Relaxed surfaces of Ca3TeO6 (R-3)

Miller indices refer to the conventional cell with roughly a = 9.3 Å, c = 11.1 Å. A slab's termination, or an adsorbate's site, needn't be the most stable one. Unless it was free, the lattice is the bulk crystal's, which may come from another functional.

A (11-20) slab (18 Ca, 36 O and 6 Te atoms), relaxed in r2SCAN+rVV10 with the first 23 atoms held:
60
Lattice="6.5271 0 0 -0.3734 9.0901 0 0 0 28.9864" pbc="T T F"
O 2.49 8.093 12.115
O 5.871 3.476 12.191
Ca 3.516 3.699 12.284
O 2.792 1.587 12.722
Ca 0.338 1.431 12.83
O 5.972 6.182 12.775
O 5.101 0.024 13.117
O 1.644 4.692 13.14
Te 3.264 0 13.725
Te -0.187 4.545 13.725
O 4.509 4.398 14.309
O 1.052 9.066 14.332
Ca 5.816 7.659 14.619
O 0.182 2.908 14.674
O 3.362 7.503 14.727
Ca 2.638 5.392 15.166
O 3.663 0.997 15.335
O 0.283 5.614 15.258
Ca 1.542 1.715 16.07
Ca 4.798 2.83 16.06
O 2.677 3.548 16.795
O 5.684 8.021 16.872
Ca 3.329 8.244 16.965
O 5.652 7.873 7.485
Ca 3.405 8.093 7.69
O 2.604 5.942 7.891
O 6.142 1.519 8.095
Ca 0.188 6.011 8.115
O 4.919 4.673 8.517
O 1.53 8.944 8.51
Te -0.338 9.018 8.948
Te 3.17 4.683 9.185
O 1.304 4.462 9.565
O 4.311 8.846 9.613
Ca 6.035 2.973 9.777
O 3.542 2.992 9.986
O -0.044 7.336 9.969
Ca 2.81 0.803 10.429
O 0.486 0.955 10.581
O 3.442 5.637 10.758
Ca 1.307 6.309 11.437
Ca 4.661 7.467 11.404
O 6.186 1.666 17.431
O 2.579 6.113 17.441
Ca 0.148 5.95 17.508
O 1.837 0.145 17.843
O 4.948 4.526 17.754
Te 6.525 0.024 18.396
Te 3.12 4.511 18.437
O 4.303 9.005 18.932
O 1.265 4.513 19.12
Ca 5.967 3.052 19.269
O 3.616 2.938 19.4
O -0.038 7.441 19.355
Ca 2.735 0.892 19.913
O 0.398 1.07 19.948
O 3.639 5.631 19.925
Ca 1.625 6.485 20.483
Ca 4.56 7.537 20.628
O 2.638 8.198 21.212

A (21-34) slab (36 Ca, 72 O and 12 Te atoms), relaxed in r2SCAN+rVV10:
120
Lattice="6.5271 0 0 0.3734 20.8136 0 0 0 26.2785" pbc="T T F"
O 5.779 12.485 7.603
Ca 4.742 2.812 7.75
Ca 0.342 6.558 7.726
O 4.402 10.304 7.666
O 1.541 20.484 7.702
O 2.614 2.026 7.875
O 2.398 6.909 7.93
Ca 3.401 12.465 7.897
O 6.374 16.811 8.034
O 6.368 4.373 8.116
O 6.682 8.902 8.084
O 4.719 0.625 8.234
Ca 2.607 9.024 8.239
Te 6.169 10.74 8.153
O 1.515 11.151 8.219
O 3.565 14.639 8.191
Te 2.867 0.172 8.301
Ca 6.032 14.761 8.324
Ca 1.542 18.03 8.428
O 3.686 19.179 8.401
Ca 4.921 17.609 9.448
Ca 6.465 0.298 9.596
O 4.215 4.024 9.651
O 5.626 6.358 9.731
Ca 3.226 6.183 9.821
O 1.254 14.23 9.767
O 2.726 16.698 9.888
Te 6.062 4.492 10.016
O 5.999 10.775 10.009
Te 3.097 14.821 10.042
O 2.343 0.5 10.074
O 6.483 2.604 10.215
Ca 2.337 2.832 10.187
O 3.474 12.869 10.194
O 6.814 18.891 10.21
O 3.373 8.529 10.29
O 1.371 4.936 10.412
O 4.937 15.272 10.374
Ca 5.777 8.459 10.505
Ca 1.366 12.045 10.654
Ca 4.589 11.554 11.664
Ca 6.692 15.026 11.74
O 4.566 18.576 11.686
O 5.544 0.084 11.764
O 1.038 8.132 11.843
O 5.745 4.597 11.92
O 2.613 14.982 11.926
O 2.472 10.55 11.956
Ca 3.58 20.678 12.039
Te 6.389 19.034 12.074
Te 2.883 8.665 12.158
Ca 2.684 17.364 12.188
O 3.185 2.271 12.263
O 3.28 6.777 12.303
O 6.52 12.711 12.315
Ca 5.619 2.268 12.409
O 0.322 17.198 12.422
O 4.729 9.19 12.459
O 1.691 19.496 12.514
Ca 1.165 5.79 12.628
Ca 4.428 5.339 13.65
O 0.864 1.94 13.82
O 4.276 12.447 13.764
Ca 6.502 8.861 13.87
O 5.645 14.745 13.856
O 2.314 4.352 13.976
O 2.409 8.858 14.016
O 5.974 19.232 13.964
Te 2.711 2.464 14.121
Ca 3.283 14.579 14.09
Ca 2.387 11.265 14.24
Te 6.105 12.909 14.205
O 3.122 0.58 14.323
O 4.556 2.998 14.435
O 6.375 6.532 14.359
O 3.354 16.961 14.352
O 6.576 11.045 14.515
Ca 5.802 16.918 14.539
O 1.401 13.368 14.592
Ca 1.378 20.389 14.614
Ca 4.601 19.898 15.624
Ca 6.344 2.671 15.773
O 4.223 6.194 15.867
O 1.03 16.671 15.905
O 2.221 2.601 15.988
Ca 3.257 8.298 16.092
O 5.638 8.525 16.064
O 5.68 13.052 16.069
O 2.493 19.074 16.085
O 3.251 10.63 16.204
Te 2.87 17.123 16.236
O 6.121 0.355 16.269
Te 6.059 6.637 16.263
O 3.241 15.245 16.391
O 6.494 4.771 16.548
Ca 2.368 4.947 16.458
O 4.713 17.713 16.511
O 1.378 7.106 16.627
Ca 5.656 10.831 16.682
Ca 1.046 14.334 16.831
O 2.281 12.765 17.877
Ca 4.425 13.914 17.85
Ca 2.987 2.106 18.039
O 0.875 10.505 18.044
Te 2.726 10.957 17.977
Ca 6.463 17.182 17.955
Te 5.952 0.389 18.126
O 2.402 17.304 18.087
O 4.452 20.792 18.06
O 5.439 2.227 18.194
O 5.753 6.757 18.162
O 6.121 15.132 18.245
O 3.196 4.22 18.348
O 2.979 9.104 18.403
Ca 2.566 19.478 18.381
Ca 0.852 8.317 18.529
O 1.191 0.826 18.613
Ca 5.251 4.571 18.552
O 4.426 11.459 18.576
O 6.715 19.458 18.675

A (11-20) slab (18 Ca, 36 O and 6 Te atoms), relaxed in r2SCAN+rVV10:
60
Lattice="6.5271 0 0 -0.3734 9.0901 0 0 0 29.0527" pbc="T T F"
Ca 1.461 1.904 7.812
O 2.561 3.563 8.304
O 5.719 8.01 8.298
Ca 3.446 8.033 8.638
O 6.133 1.612 8.874
O 2.488 6.171 8.893
Ca 0.184 6.007 8.995
O 1.92 0.175 9.15
O 4.888 4.779 9.311
Te 0.035 0 9.821
Te 3.058 4.577 9.827
O 1.21 4.534 10.492
O 4.363 8.919 10.474
Ca 5.929 3.152 10.661
O 3.554 2.988 10.85
O 0.065 7.482 10.788
Ca 2.864 0.881 11.299
O 0.533 1.093 11.319
O 3.439 5.571 11.481
Ca 1.363 6.249 12.214
Ca 4.625 7.356 12.212
O 2.5 8.108 12.905
O 5.875 3.49 12.97
Ca 3.516 3.722 13.071
O 2.798 1.598 13.527
Ca 0.338 1.44 13.6
O 5.984 6.199 13.596
O 5.111 0.023 13.927
O 1.648 4.687 13.959
Te 3.264 0 14.526
Te -0.187 4.545 14.526
O 4.505 4.403 15.094
O 1.043 9.067 15.126
O 0.169 2.891 15.456
O 3.356 7.492 15.525
Ca 5.815 7.65 15.453
Ca 2.638 5.368 15.982
O 3.654 0.982 16.148
O 0.278 5.6 16.082
Ca 1.529 1.734 16.84
Ca 4.791 2.841 16.838
O 2.715 3.519 17.572
O 5.62 7.997 17.733
Ca 3.289 8.209 17.754
O 2.599 6.102 18.203
O 6.089 1.608 18.264
Ca 0.225 5.938 18.392
O 1.79 0.171 18.579
O 4.944 4.556 18.561
Te 6.492 0 19.231
Te 3.095 4.513 19.226
O 1.266 4.311 19.742
O 4.233 8.915 19.903
Ca 5.97 3.084 20.058
O 3.666 2.919 20.16
O 0.021 7.478 20.179
Ca 2.708 1.057 20.415
O 3.593 5.527 20.749
O 0.435 1.08 20.755
Ca 4.693 7.186 21.241

A (01-12) slab (18 Ca, 36 O and 6 Te atoms), relaxed in r2SCAN+rVV10:
60
Lattice="6.5271 0 0 0 9.3618 0 0 0 27.54" pbc="T T F"
O 3.472 3.685 7.637
O 6.431 8.338 7.624
Ca 4.649 7.043 7.786
Ca 5.818 3.65 7.933
O 5.582 1.562 8.169
O 2.578 6.301 8.257
Ca 3.299 1.533 8.448
Te 6.132 0.017 9.149
O 4.231 8.827 9.078
O 1.084 4.055 9.167
Te 2.929 4.688 9.196
O 4.838 5.256 9.242
O 1.437 0.624 9.325
Ca 2.37 7.934 10.04
O 3.307 3.071 10.224
O 0.043 7.843 10.295
Ca 0.032 5.587 10.689
O 5.779 0.962 10.825
O 2.456 5.662 10.811
Ca 1.166 2.318 10.958
Ca 4.435 2.338 12.065
O 6.338 3.73 12.129
O 3.157 8.365 12.169
Ca 5.62 8.485 12.312
O 5.505 6.22 12.702
O 2.304 1.62 12.78
Ca 3.153 6.127 12.919
O 4.134 4.097 13.63
O 0.861 8.757 13.747
Te 2.703 0 13.77
O 4.546 0.604 13.793
Te 5.967 4.681 13.77
O 1.273 5.265 13.91
Ca 2.254 3.234 14.621
O 6.429 3.142 14.838
O 3.103 7.742 14.76
Ca 6.314 0.877 15.228
O 2.25 0.996 15.371
O 5.596 5.632 15.411
Ca 0.972 7.024 15.475
Ca 4.241 7.044 16.582
O 2.95 3.7 16.729
O 6.155 8.4 16.715
Ca 5.375 3.775 16.851
O 5.364 1.519 17.245
O 2.1 6.291 17.316
Ca 3.037 1.428 17.5
O 3.97 8.738 18.215
O 0.569 4.106 18.298
Te 2.478 4.674 18.344
O 4.323 5.307 18.373
Te 5.802 9.344 18.391
O 1.176 0.534 18.462
Ca 2.108 7.829 19.092
O 2.829 3.061 19.283
O 6.352 7.799 19.371
Ca 6.116 5.712 19.607
Ca 0.758 2.319 19.754
O 5.503 1.023 19.916
O 1.935 5.677 19.903

A (12-32) slab (24 Ca, 48 O and 8 Te atoms), relaxed in r2SCAN+rVV10:
80
Lattice="9.0978 0 0 -0.2679 11.4095 0 0 0 26.727" pbc="T T F"
O 4.164 2.727 7.536
Ca 3.504 0.669 7.904
O 8.337 2.262 8.593
Ca 7.01 3.916 8.559
O 2.504 9.945 8.584
O 4.96 10.789 8.759
O 5.04 5.006 8.892
O 2.321 4.355 9.005
Te 3.987 3.46 9.264
Ca 7.046 0.711 9.353
Ca 1.408 6.208 9.457
Te 4.004 9.321 9.494
O 5.562 8.297 9.631
O 2.898 1.854 9.736
O 5.621 2.5 9.761
O 3.038 7.69 9.943
Ca 0.75 2.931 9.975
O 8.476 5.008 10.014
O 8.285 10.605 10.274
Ca 7.624 8.473 10.563
Ca 4.823 6.278 10.739
O 3.999 4.057 11.162
O 3.735 9.979 11.231
Ca 2.534 0.382 11.35
O 0.343 7.081 11.308
O 0.499 1.362 11.667
O 6.859 6.59 11.707
O 6.895 0.71 11.772
Te 8.433 5.485 11.907
Ca 5.64 2.599 12.016
Ca 2.098 8.334 12.039
O 0.941 4.457 12.147
Te 8.289 11.204 12.083
O 0.857 10.244 12.398
O 7.43 3.943 12.488
O 7.246 9.618 12.533
O 3.707 6.759 12.791
Ca 5.186 10.719 12.918
O 3.895 1.06 12.966
Ca 3.017 4.47 13.148
Ca 0.192 2.646 13.579
O 8.412 6.056 13.761
Ca 6.853 7.807 13.809
O 8.6 0.357 13.937
O 4.877 3.173 14.239
O 4.793 8.907 14.194
O 2.084 8.282 14.329
O 2.268 2.66 14.58
Te 3.75 7.322 14.644
Ca 6.667 4.517 14.711
Ca 0.844 10.192 14.688
Te 3.874 1.631 14.82
O 5.448 0.527 15.02
O 5.412 6.406 14.955
O 2.71 5.754 15.06
O 2.866 0.035 15.419
Ca 0.675 6.734 15.377
O 8.304 8.547 15.496
O 8.308 3.059 15.565
Ca 7.484 0.838 15.988
Ca 4.415 10.053 16.164
O 3.754 7.921 16.453
O 3.831 2.108 16.713
Ca 2.459 4.186 16.753
O -0.096 10.836 16.784
O 6.686 4.616 16.966
O 0.311 5.262 16.991
O 6.478 10.229 17.096
Te 8.036 9.205 17.233
Ca 1.802 0.909 17.27
Ca 5.262 6.406 17.374
Te 8.32 3.656 17.463
O 0.889 2.762 17.722
O 7.267 2.11 17.835
O 7.079 7.737 17.969
O 3.97 4.854 18.134
O 0.437 8.58 18.143
Ca 5.297 3.201 18.168
Ca 8.803 6.448 18.823
O 8.144 4.389 19.191

A (10-11) slab (24 Ca, 48 O and 8 Te atoms), relaxed in r2SCAN+rVV10:
80
Lattice="9.0978 0 0 0 9.3618 0 0 0 28.0633" pbc="T T F"
O 2.374 8.008 7.473
Te 3.907 0.01 7.552
O 5.291 1.588 7.9
O 2.624 1.295 8.033
Ca 3.792 3.18 8.09
Ca 0.263 7.961 8.209
O 8.728 0.613 8.92
Ca 7.143 2.264 9.013
O 4.295 5.186 8.995
O 8.749 4.161 9.163
O 0.356 5.499 9.197
Ca 2.866 6.863 9.305
O 4.241 8.729 9.334
O 7.738 7.852 10.187
O 3.244 3.13 10.33
O 1.294 8.357 10.349
Ca 2.757 0.912 10.423
Ca 7.452 5.604 10.388
O 5.982 3.679 10.471
Te 8.747 0.037 10.746
Te 4.35 4.635 10.846
O 7.099 0.968 11.015
Ca 1.081 3.89 10.988
Ca 5.666 8.471 11.133
O 2.717 5.595 11.216
O 0.718 1.56 11.274
O 5.368 6.209 11.311
O 4.157 0.598 12.183
O 8.735 5.312 12.206
Ca 5.96 2.316 12.397
Ca 1.357 7.024 12.37
O 8.874 8.793 12.569
O 4.464 4.064 12.672
Ca 0.468 1.466 13.622
O 7.728 3.076 13.598
O 1.217 3.692 13.602
Ca 5.02 6.128 13.65
O 3.152 7.74 13.591
O 5.744 8.365 13.59
Te 8.713 4.683 14.036
Te 4.13 9.359 14.027
Ca 3.277 3.215 14.441
Ca 7.823 7.915 14.413
O 2.528 0.989 14.461
O 5.115 1.605 14.466
O 7.099 5.677 14.473
O 0.593 6.303 14.473
O 8.379 0.617 15.391
O 3.969 5.25 15.495
Ca 6.883 2.365 15.666
Ca 2.388 7.019 15.694
O 8.686 4.083 15.88
O 4.108 8.731 15.858
O 3.027 3.121 16.789
O 7.475 7.834 16.752
O 1.029 8.448 16.848
Ca 7.177 5.572 16.931
O 5.744 3.713 17.049
Ca 2.664 0.79 17.076
Te 8.493 0.046 17.218
Te 4.096 4.644 17.318
O 6.86 1.001 17.593
Ca 0.989 3.769 17.641
O 0.502 1.551 17.734
O 2.451 5.686 17.714
Ca 5.391 8.439 17.675
O 5.105 6.19 17.877
O 8.602 5.314 18.729
Ca 0.879 7.18 18.758
O 4.094 0.52 18.901
O 3.389 8.544 18.867
Ca 5.7 2.417 19.05
O 4.115 4.068 19.143
O 8.548 8.857 19.069
Ca 3.482 6.081 19.855
Ca 9.051 1.501 19.973
O 1.121 3.386 20.03
O 7.552 3.093 20.164
Te 8.936 4.67 20.511
O 1.371 6.035 20.59

A (11-20) slab (30 Ca, 60 O and 10 Te atoms), relaxed in r2SCAN+rVV10 with the first 40 atoms held:
100
Lattice="6.5271 0 0 -0.3734 9.0901 0 0 0 38.3483" pbc="T T F"
Ca 5.816 7.659 14.619
O 0.182 2.908 14.674
O 3.362 7.503 14.727
Ca 2.638 5.392 15.166
O 3.663 0.997 15.335
O 0.283 5.614 15.258
Ca 1.542 1.715 16.07
Ca 4.798 2.83 16.06
O 2.677 3.548 16.795
O 5.684 8.021 16.872
Ca 3.329 8.244 16.965
O 2.605 6.132 17.403
O 6.158 1.637 17.456
Ca 0.151 5.976 17.511
O 1.831 0.147 17.821
O 4.915 4.569 17.798
Te 0 0 18.406
Te 3.077 4.545 18.406
O 1.239 4.521 19.013
O 4.323 8.943 18.99
Ca 6.002 3.114 19.3
O 3.548 2.958 19.408
O -0.005 7.454 19.355
Ca 2.825 0.846 19.847
O 0.469 1.069 19.939
O 3.477 5.543 20.016
Ca 4.612 7.375 20.741
Ca 1.355 6.26 20.751
O 2.49 8.093 21.476
O 5.871 3.476 21.553
Ca 3.516 3.699 21.645
O 2.792 1.587 22.084
O 5.972 6.182 22.137
Ca 0.338 1.431 22.192
O 5.101 0.024 22.479
O 1.644 4.692 22.502
Te 3.264 0 23.086
Te -0.187 4.545 23.086
O 4.509 4.398 23.671
O 1.052 9.066 23.694
O 5.66 7.859 7.479
Ca 3.414 8.081 7.681
O 2.614 5.938 7.9
O 6.142 1.505 8.076
Ca 0.202 6.004 8.118
O 4.927 4.676 8.522
O 1.537 8.937 8.495
Te -0.331 9.009 8.935
Te 3.18 4.681 9.197
O 1.313 4.456 9.567
O 4.32 8.838 9.606
Ca 6.041 2.97 9.752
O 3.554 2.988 9.989
O -0.033 7.336 9.97
Ca 2.822 0.801 10.409
O 0.497 0.955 10.56
O 3.45 5.634 10.771
Ca 1.313 6.305 11.443
Ca 4.667 7.469 11.407
O 5.888 3.489 12.145
O 2.498 8.1 12.115
Ca 3.54 3.668 12.317
O 2.804 1.587 12.694
Ca 0.357 1.439 12.782
O 5.966 6.191 12.795
O 5.112 0.045 13.132
O 1.655 4.688 13.136
Te 3.264 0.006 13.721
Te -0.182 4.537 13.715
O 4.508 4.383 14.301
O 1.05 9.077 14.321
O 0.186 2.908 24.034
Ca 5.816 7.658 23.982
O 3.361 7.496 24.094
Ca 2.634 5.385 24.554
O 0.283 5.616 24.625
O 3.667 0.994 24.7
Ca 1.556 1.724 25.427
Ca 4.792 2.833 25.413
O 2.658 3.548 26.205
O 5.702 8.029 26.233
Ca 3.319 8.238 26.334
O 6.19 1.679 26.787
O 2.574 6.118 26.815
Ca 0.145 5.956 26.881
O 4.941 4.533 27.12
O 1.842 0.162 27.206
Te 0.002 0.038 27.753
Te 3.121 4.524 27.826
O 4.305 9.019 28.286
O 1.267 4.532 28.513
Ca 5.974 3.063 28.633
O -0.034 7.457 28.719
O 3.626 2.963 28.801
Ca 2.738 0.913 29.275
O 0.398 1.082 29.308
O 3.645 5.662 29.296
Ca 1.629 6.512 29.857
Ca 4.567 7.568 29.996
O 2.644 8.226 30.58

A (01-12) slab (30 Ca, 60 O and 10 Te atoms), relaxed in r2SCAN+rVV10 with the first 36 atoms held:
100
Lattice="6.5271 0 0 0 9.3618 0 0 0 36.6301" pbc="T T F"
O 1.271 5.265 13.917
Ca 2.265 3.24 14.616
O 6.436 3.147 14.839
O 3.103 7.752 14.767
Ca 6.305 0.894 15.201
O 2.232 1.003 15.357
O 5.598 5.63 15.407
Ca 0.982 7.016 15.485
Ca 4.238 7.026 16.6
O 2.988 3.678 16.728
O 6.149 8.413 16.678
Ca 5.442 3.786 16.884
O 5.311 1.534 17.246
O 2.117 6.291 17.318
Ca 2.955 1.441 17.469
O 3.949 8.777 18.168
Te 5.78 0 18.315
O 0.679 4.073 18.291
Te 2.517 4.681 18.315
O 4.355 5.288 18.339
O 1.084 0.584 18.462
Ca 2.078 7.921 19.162
O 2.916 3.071 19.312
O 6.25 7.828 19.384
Ca 6.118 5.575 19.746
O 2.045 5.684 19.902
O 5.411 0.949 19.952
Ca 0.795 2.335 20.03
Ca 4.052 2.345 21.145
O 5.962 3.732 21.224
O 2.802 8.359 21.273
Ca 5.256 8.467 21.429
O 5.124 6.215 21.791
O 1.93 1.61 21.863
Ca 2.769 6.122 22.014
O 3.763 4.096 22.713
O 3.466 3.686 7.632
O 6.425 8.34 7.621
Ca 4.644 7.043 7.785
Ca 5.812 3.65 7.929
O 5.577 1.564 8.167
O 2.572 6.302 8.255
Ca 3.293 1.533 8.442
Te 6.127 0.018 9.147
O 4.225 8.829 9.077
O 1.079 4.055 9.163
Te 2.924 4.688 9.193
O 4.833 5.255 9.239
O 1.432 0.623 9.321
Ca 2.365 7.934 10.038
O 3.302 3.07 10.218
O 0.038 7.842 10.291
Ca 0.027 5.586 10.686
O 5.776 0.961 10.824
O 2.452 5.66 10.809
Ca 1.162 2.318 10.953
Ca 4.431 2.341 12.057
O 6.341 3.73 12.129
O 3.153 8.361 12.167
Ca 5.615 8.483 12.309
O 5.503 6.219 12.697
O 2.3 1.618 12.772
Ca 3.15 6.128 12.919
O 4.135 4.097 13.619
O 0.856 8.756 13.742
O 4.538 0.611 13.785
Te 5.966 4.682 13.769
Te 2.697 9.36 13.764
O 0.495 8.751 22.845
Te 2.336 0.002 22.867
O 4.178 0.606 22.888
Te 5.595 4.68 22.861
O 0.899 5.265 23.011
Ca 1.883 3.234 23.712
O 6.057 3.143 23.933
O 2.733 7.744 23.858
Ca 5.946 0.879 24.321
O 1.88 1.001 24.463
O 5.22 5.632 24.501
Ca 0.602 7.021 24.573
Ca 3.871 7.044 25.677
O 2.581 3.702 25.821
O 5.785 8.4 25.807
Ca 5.006 3.776 25.944
O 4.996 1.52 26.339
O 1.732 6.292 26.412
Ca 2.669 1.428 26.592
O 3.601 8.739 27.309
O 0.201 4.107 27.391
Te 2.11 4.674 27.438
O 3.955 5.306 27.467
Te 5.434 9.344 27.483
O 0.808 0.533 27.554
Ca 1.74 7.829 28.188
O 2.462 3.06 28.375
O 5.984 7.798 28.463
Ca 5.748 5.711 28.701
Ca 0.39 2.319 28.845
O 5.136 1.022 29.009
O 1.567 5.676 28.998

A (21-34) slab (54 Ca, 108 O and 18 Te atoms), relaxed in r2SCAN+rVV10 with the first 60 atoms held:
180
Lattice="6.5271 0 0 0.3734 20.8136 0 0 0 32.4115" pbc="T T F"
Ca 4.425 5.326 13.643
Ca 6.492 8.842 13.795
O 4.323 12.412 13.774
O 0.866 1.931 13.875
O 5.684 14.72 13.869
O 2.304 4.351 13.967
O 2.419 8.871 13.983
Ca 3.329 14.54 14.029
O 5.972 19.209 14.004
Te 2.703 2.467 14.161
Te 6.154 12.874 14.161
O 6.336 6.539 14.319
Ca 2.452 11.208 14.294
O 3.362 16.876 14.34
O 3.103 0.583 14.356
O 4.541 3.003 14.448
O 6.623 11.027 14.453
O 1.458 13.335 14.549
Ca 5.816 16.905 14.528
Ca 1.355 20.421 14.68
Ca 4.612 19.943 15.687
Ca 6.305 2.646 15.839
O 4.136 6.216 15.818
O 5.498 8.524 15.914
O 1.052 16.549 15.919
O 2.232 2.676 16.027
O 5.785 13.013 16.048
O 2.49 18.969 16.012
Ca 3.142 8.344 16.074
Te 5.967 6.678 16.206
Te 2.89 17.085 16.206
Ca 2.265 5.012 16.338
O 6.149 0.343 16.363
O 3.175 10.68 16.384
O 3.29 15.2 16.4
O 6.436 4.831 16.498
O 4.728 17.621 16.493
O 1.271 7.139 16.594
Ca 5.629 10.709 16.572
Ca 1.169 14.226 16.724
Ca 4.425 13.748 17.732
O 3.949 0.02 17.862
Ca 6.492 17.264 17.884
O 5.311 2.328 17.958
O 0.866 10.353 17.963
Ca 2.955 2.148 18.118
O 5.598 6.817 18.093
O 2.304 12.773 18.056
O 2.419 17.293 18.071
Te 5.78 0.482 18.25
Te 2.703 10.889 18.25
O 2.988 4.484 18.429
O 3.103 9.005 18.444
O 6.336 14.96 18.408
Ca 2.452 19.629 18.382
O 4.541 11.425 18.537
O 6.623 19.449 18.542
O 1.084 0.943 18.638
Ca 5.442 4.513 18.617
Ca 0.982 8.03 18.768
O 4.413 10.292 7.638
O 5.79 12.477 7.589
Ca 0.348 6.524 7.719
O 1.536 20.469 7.737
Ca 4.723 2.797 7.751
O 2.603 2.009 7.897
O 2.404 6.885 7.907
Ca 3.414 12.456 7.881
O 6.362 4.343 8.115
O 0.162 8.886 8.063
Te 6.18 10.728 8.129
O 6.376 16.815 8.05
Ca 2.614 9.003 8.198
O 1.527 11.134 8.192
O 3.577 14.632 8.177
Te 2.864 0.16 8.33
O 4.714 0.617 8.262
Ca 6.037 14.762 8.311
Ca 1.542 18.037 8.449
O 3.688 19.168 8.414
Ca 4.93 17.613 9.471
Ca 6.46 0.295 9.629
O 4.212 4.007 9.655
O 5.625 6.339 9.717
O 1.264 14.224 9.749
Ca 3.226 6.167 9.806
O 2.734 16.691 9.889
Te 6.06 4.471 10.016
O 6.007 10.765 9.985
Te 3.105 14.814 10.026
O 2.348 0.484 10.105
O 6.486 2.591 10.239
Ca 2.341 2.816 10.222
O 3.482 12.86 10.175
O 6.818 18.89 10.244
O 3.37 8.525 10.254
O 1.369 4.927 10.401
O 4.945 15.259 10.367
Ca 5.777 8.446 10.464
Ca 1.377 12.033 10.629
Ca 4.592 11.542 11.636
Ca 6.708 15.029 11.72
O 4.569 18.569 11.715
O 5.542 0.082 11.804
O 1.042 8.129 11.807
O 5.746 4.591 11.917
O 2.479 10.552 11.942
O 2.622 14.964 11.91
Te 2.886 8.665 12.12
Te 6.391 19.034 12.113
Ca 3.573 20.676 12.089
Ca 2.683 17.365 12.196
O 3.174 2.264 12.295
O 3.278 6.78 12.281
O 6.523 12.716 12.272
O 4.731 9.196 12.409
O 0.327 17.188 12.433
Ca 5.623 2.265 12.45
Ca 1.16 5.783 12.611
O 1.688 19.491 12.557
Ca 4.247 7.573 19.8
O 4.092 14.678 19.855
O 0.676 4.159 20.002
Ca 6.311 11.091 19.961
O 5.453 16.981 19.979
O 5.411 0.64 20.139
O 2.129 6.576 20.131
O 2.233 11.092 20.116
Ca 3.097 16.804 20.216
Te 2.521 4.691 20.291
Ca 2.208 13.493 20.323
Te 5.916 15.135 20.299
O 2.928 2.804 20.47
O 6.188 8.765 20.494
O 3.159 19.205 20.502
O 4.365 5.226 20.604
O 6.392 13.274 20.608
O 1.212 15.6 20.696
Ca 5.599 19.14 20.691
Ca 0.815 1.813 20.776
Ca 4.03 1.322 21.782
Ca 6.157 4.91 21.948
O 4.038 8.429 22.01
O 0.835 18.91 22.044
O 1.924 0.495 22.237
O 2.037 4.831 22.158
Ca 3.066 10.54 22.19
O 5.448 10.764 22.173
O 5.49 15.279 22.167
O 3.059 12.872 22.306
O 5.927 2.591 22.427
Te 5.874 8.884 22.396
Te 2.675 19.355 22.386
O 3.046 17.478 22.523
Ca 2.181 7.188 22.606
O 6.309 7.017 22.694
O 4.517 19.945 22.663
O 1.195 9.348 22.756
Ca 5.474 13.061 22.783
Ca 0.85 16.556 22.94
O 2.092 15.001 23.997
Ca 4.239 16.132 23.963
O 0.693 12.738 24.149
Te 2.543 13.195 24.081
Ca 6.27 19.407 24.1
O 3.88 2.221 24.219
Ca 2.792 4.353 24.214
O 2.204 19.537 24.235
Te 5.754 2.628 24.283
O 5.245 4.469 24.348
O 5.572 9.012 24.296
O 5.932 17.354 24.361
Ca 1.993 0.9 24.53
O 3.003 6.471 24.504
O 2.804 11.346 24.515
Ca 5.059 6.831 24.693
Ca 0.684 10.558 24.66
O 4.245 13.7 24.675
O 6.144 0.878 24.822
O 0.993 3.063 24.773
